Relaxed surfaces of Sr7ZrSc6O18 (R-3)

Miller indices refer to the conventional cell with roughly a = 15.2 Å, c = 7.0 Å. A slab's termination, or an adsorbate's site, needn't be the most stable one. Unless it was free, the lattice is the bulk crystal's, which may come from another functional.

A (11-20) slab (36 O, 12 Sc, 14 Sr and 2 Zr atoms), relaxed in r2SCAN with the first 30 atoms held:
64
Lattice="6.957 0 0 2.319 8.7893 0 0 0 31.2285" pbc="T T F"
O 4.576 7.12 12.085
O 6.942 3.096 12.36
Sr 7.009 5.721 12.765
Sc 3.447 5.679 13.05
O 2.257 1.074 13.116
O 2.769 3.806 13.432
O 7.019 8.194 13.393
Sc 1.128 2.63 13.882
Sr 4.69 2.362 13.987
O 2.304 6.764 14.213
O 5.088 5.48 14.293
O 6.972 1.07 14.765
Sr 4.586 8.084 14.944
Sc 8.148 8.309 15.123
O 7.407 3.898 15.312
O 4.188 0.497 15.917
Sc 5.766 4.875 16.105
Sr 2.371 5.1 16.285
O 4.623 3.324 16.464
O 8.827 7.704 16.936
O 4.653 6.42 17.015
Sr 6.905 2.032 17.242
Sc 3.51 1.764 17.347
O 1.869 0.588 17.796
O 6.895 4.99 17.836
O 2.381 3.32 18.112
Sc 3.51 7.505 18.179
Sr 6.905 7.463 18.463
O 4.653 1.299 18.869
O 2.381 6.064 19.143
O 2.472 0.636 7.421
Sc 1.042 0.406 8.569
Sr 4.266 1.146 8.71
O 2.619 7.317 8.772
O 6.662 1.737 9.376
O 4.165 3.702 9.624
Sr 4.529 6.112 9.708
Sc 8.139 6.36 9.767
O 6.739 4.959 10.133
O 2.189 0.612 10.254
O 7.074 7.86 10.418
Sc 5.854 3.135 10.5
Sr 2.3 3.127 10.959
O 2.293 5.758 11.278
O 4.63 1.716 11.543
Zr 3.456 0.015 11.811
Sr 6.918 0.137 11.781
Sr 4.677 4.257 19.447
Zr 1.182 4.38 19.418
O 6.965 2.679 19.686
O 4.664 7.426 19.951
Sr 2.338 1.267 20.269
Sc 5.741 1.26 20.729
O 6.84 5.324 20.811
O 2.449 3.782 20.975
O 7.176 8.225 21.096
Sc 5.775 6.824 21.461
Sr 2.428 7.072 21.521
O 0.473 0.693 21.605
O 4.933 2.658 21.853
Sr 7.329 3.249 22.518
O 4.338 5.867 22.456
Sc 3.596 3.989 22.66
O 2.166 3.759 23.808

A (10-11) slab (36 O, 12 Sc, 14 Sr and 2 Zr atoms), relaxed in r2SCAN with the first 24 atoms held:
64
Lattice="9.09 0 0 -3.6576 8.3217 0 0 0 28.1476" pbc="T T F"
Sc 2.831 2.066 12.033
O 7.128 2.403 12.091
O 2.989 0.179 12.537
Sr 5.536 4.495 12.481
O 1.046 6.147 12.483
Sc -0.938 6.425 12.8
O 3.818 6.354 12.796
O 1.039 2.6 13.01
Sr 5.545 0.305 13.255
O 3.883 2.978 13.507
Sc -0.752 2.641 13.804
O -1.164 4.626 13.795
O -2.619 7.014 13.853
O 7.939 0.628 14.077
Sr 1.952 4.74 14.295
Zr 4.545 6.962 14.655
Sr 1.706 0.863 15.016
O 4.809 4.975 15.234
O 4.821 0.977 15.515
Sc 4.41 2.962 15.506
O 2.619 6.91 15.457
O -0.226 2.625 15.804
Sr -1.888 5.297 16.056
O 2.619 3.003 16.3
O 1.992 2.35 7.808
O -2.072 7.411 8.486
Zr 0.927 1.015 8.624
Sr 3.699 3.576 8.98
O 6.258 3.725 9.308
O 8.243 1.524 9.437
Sc 6.366 5.708 9.414
Sr -0.045 7.98 10.144
O 4.63 6.004 10.201
Sc 6.392 1.865 10.273
O 1.633 1.191 10.449
O 4.378 1.968 10.624
O 2.455 8.101 10.691
Sr 0.022 3.674 10.827
O 2.325 4.206 10.761
O -1.497 5.863 10.979
Sc 2.744 6.123 11.183
Sr 8.808 0 11.617
Sc 0.944 7.481 16.435
O 5.343 7.673 16.447
Sr 7.211 1.058 16.69
O -1.035 7.598 16.932
O 0.797 5.436 16.975
O 5.736 3.113 17.179
Sc 0.852 3.522 17.342
O 1.753 8.112 18.092
Sr 3.332 5.523 18.212
Sc -2.823 7.589 18.272
Sr 3.7 1.654 18.414
O 6.096 5.637 18.726
O -0.688 3.574 18.811
Sc 6.447 3.624 18.932
O 2.098 3.394 18.957
O 8.283 0.291 19.085
Sr 0.015 6.32 19.312
O 2.103 0.17 19.558
Sc 6.421 0.117 19.794
O 5.751 2.042 19.964
Sr 0.648 1.979 20.216
O 2.221 6.632 20.222

A (02-21) slab (54 O, 18 Sc, 21 Sr and 3 Zr atoms), relaxed in r2SCAN with the first 45 atoms held:
96
Lattice="9.9379 0 0 -1.7221 9.7876 0 0 0 30.7122" pbc="T T F"
O 1.732 4.589 12.105
O 8.154 2.473 12.197
O 7.689 7.126 12.191
Sr 3.147 2.262 12.296
Sc 6.66 1.251 12.536
O 2.895 7.313 12.485
Sr 0 0 12.964
O 5.321 2.475 13.442
Sc 1.555 8.537 13.391
Sr 5.068 7.526 13.631
O 0.527 2.662 13.736
O 0.062 7.315 13.73
O 6.484 5.199 13.822
O 2.53 0.55 14.084
Sc 8.114 6.442 14.097
O 7.193 0.471 14.424
Sr 1.565 5.253 14.474
Sc 5.047 4.081 14.715
Sr 8.283 2.905 15.035
O 3.144 3.315 14.984
O 7.276 7.811 15.221
O 2.497 8.424 15.228
Zr 1.623 1.934 15.356
O 8.966 5.232 15.484
O 4.187 5.845 15.491
O 0.103 0.553 15.728
Sr 4.902 0.963 15.677
Sc 6.416 9.574 15.997
Sr -0.04 8.403 16.238
O 5.991 3.397 16.289
O 0.717 3.318 16.628
Sc 3.349 7.214 16.615
O 4.978 8.457 16.89
O 2.72 1.206 16.976
O 1.463 6.341 16.982
Sr 6.394 6.13 17.081
O 7.864 1.393 17.27
Sc -0.031 5.119 17.321
Sr 3.247 3.868 17.749
Sc 6.524 2.617 18.176
O 8.568 6.343 18.227
Sr 0.099 1.606 18.416
O 5.031 1.395 18.515
O 3.774 6.53 18.521
O -0.207 9.067 18.607
O -0.452 3.122 8.128
Sr 4.852 6.146 8.575
Sc 8.181 4.365 8.813
O 3.06 1.572 8.871
O 6.647 3.105 8.981
O 5.399 8.479 8.973
Sr 1.581 3.695 9.152
O 7.181 6.139 9.161
Sr 8.299 1.165 9.436
Sc 4.823 2.382 9.467
O 2.442 6.29 9.584
O -1.589 9.025 9.831
Sc 1.788 0.366 9.904
O 4.081 3.946 10.374
Zr 6.736 7.819 10.42
Sr 3.436 8.676 10.429
O -0.778 4.587 10.547
O 0.911 1.874 10.841
O 5.345 1.231 10.912
O 5.09 6.539 11.008
Sr 0.073 6.803 11.129
Sc 3.219 5.671 11.269
O 1.014 9.211 11.316
Sr 6.615 4.555 11.562
O 5.909 9.367 11.614
Sc 0.042 3.297 11.95
O 5.515 4.316 18.794
Sc 3.203 0.497 18.853
O 0.536 4.357 19.244
Sr 4.876 8.936 19.347
Sc 8.277 7.955 19.564
O 7.874 2.683 19.719
O 6.411 6.984 19.661
O 2.312 1.91 19.88
Sr 1.683 6.776 19.932
O 7.356 9.763 20.084
O 2.28 9.134 20.236
Zr 4.852 5.775 20.384
Sr 8.063 5.026 20.481
Sc 1.435 3.447 20.744
O 3.083 4.542 20.71
O -0.559 7.343 21.011
Sc 8.324 1.434 21.147
Sr 4.785 2.555 21.278
O 3.92 7.331 21.354
O 6.485 0.679 21.547
O 5.949 4.657 21.569
Sr 1.65 0.069 21.707
O 0.135 2.267 21.761
Sc 3.307 9.188 21.996
O 3.698 0.602 22.685

A (3-2-12) slab (72 O, 24 Sc, 28 Sr and 4 Zr atoms), relaxed in r2SCAN with the first 52 atoms held:
128
Lattice="9.9379 0 0 3.2468 16.4199 0 0 0 27.1231" pbc="T T F"
O 9.731 7.029 11.62
Sr 4.929 0.027 12.012
Sc 11.564 15.199 12.026
Sc 1.447 1.217 12.123
O 3.35 2.029 12.089
Zr 4.87 3.458 12.135
Sr 1.592 4.481 12.111
Sc 8.294 5.7 12.148
O 3.309 9.079 12.148
Sr 8.315 9.31 12.115
Sr 11.463 11.668 12.135
Sc 8.185 12.99 12.091
O 9.678 14.257 12.123
Sr 8.149 2.436 12.16
O 6.39 4.888 12.182
Sc 11.361 8.138 12.245
Sc 4.802 10.347 12.179
Sr 4.672 14.026 12.156
Sr 4.812 6.89 12.259
O 3.256 16.308 12.651
O 2.275 6.576 13.219
O 6.846 13.896 13.314
O 7.433 7.16 13.405
O 4.055 11.868 13.368
O 5.967 2.29 13.473
O 9.238 4.586 13.454
O 10.523 9.119 13.718
O 8.718 11.694 13.669
O 11.99 13.99 13.65
O 1.172 2.383 13.809
O 3.963 4.412 13.756
O 5.744 9.704 13.905
O 8.009 16.391 14.472
Sc 3.216 5.933 14.944
Sc 6.595 8.142 14.878
Sr 3.207 9.39 14.864
O 11.566 11.392 14.941
O 8.278 2.022 15
Sr 3.346 2.253 14.967
Sc 9.771 3.29 15.032
Sr 6.494 4.611 14.988
Sr 9.641 6.969 15.008
O 4.709 7.2 14.975
Sc 9.663 10.58 14.975
Sr 6.427 11.799 15.012
Zr 3.148 12.821 14.988
Sr 9.807 13.843 14.963
O 4.668 14.25 15.034
Sc 6.572 15.062 15
Sc 6.392 1.08 15.097
Sr 13.028 16.253 15.111
O 8.225 9.251 15.503
O 4.27 4.468 8.108
O 0.912 2.013 8.3
O 5.289 9.807 8.26
O 8.703 12.029 8.276
O 10.969 16.164 8.416
O 4.761 14.057 8.647
O 2.263 7.414 8.835
O 11.557 11.678 8.937
Sr 6.382 11.784 8.955
Sr 3.315 16.327 8.964
Sr 3.221 2.636 9.083
O 8.437 8.985 9.083
Sc 3.384 5.832 9.165
Sc 6.362 8.619 9.244
Sr 9.825 13.988 9.169
Sc 10.076 3.457 9.343
Sr 9.998 6.957 9.276
Zr 9.698 10.648 9.274
Sc 3.232 12.845 9.326
O 8.122 16.071 9.334
Sc 6.5 0.782 9.445
Sr 6.245 4.761 9.425
Sr 3.131 9.478 9.365
O 1.582 4.704 9.513
Sc 6.354 15.066 9.489
O 5.276 6.99 9.71
O 8.59 4.732 10.154
O 5.767 2.534 10.334
O 7.011 13.594 10.529
O 12.295 14.131 10.528
O 4.144 11.719 10.594
O 10.844 9.487 10.695
O 5.423 16.137 10.799
O 3.882 4.82 10.949
O 9.109 11.547 10.944
O 10.301 2.422 11.02
O 6.239 9.64 10.966
O 7.308 0.343 11.227
O 10.649 15.937 15.896
O 7.655 13.857 16.103
O 8.847 4.733 16.179
O 1.779 6.639 16.157
O 4.136 11.46 16.174
O 2.596 0.143 16.324
O 7.112 6.793 16.428
O 3.874 4.561 16.529
O 5.661 2.149 16.595
O 1.007 2.686 16.594
O 12.189 13.745 16.789
O 9.366 11.548 16.969
O 2.742 9.289 17.414
Sc 1.664 1.213 17.634
O 6.436 11.575 17.61
Sr 11.711 11.519 17.698
Sc 11.456 15.498 17.678
O 9.835 0.209 17.789
Sc 4.787 3.434 17.797
Zr 8.259 5.631 17.849
Sr 4.887 6.801 17.758
Sr 7.959 9.323 17.847
Sc 7.881 12.822 17.78
Sc 1.656 7.661 17.88
Sr 8.131 2.292 17.954
O 9.52 7.295 18.04
Sc 4.634 10.447 17.958
Sr 4.798 13.644 18.04
Sr 1.636 4.496 18.168
O 6.399 4.602 18.186
Sr 7.95 16.372 18.159
O 5.755 8.866 18.288
O 3.258 2.223 18.476
O 6.988 0.116 18.708
O 9.253 4.251 18.847
O 7.107 14.266 18.823
O 2.729 6.472 18.863
O 3.748 11.812 19.015
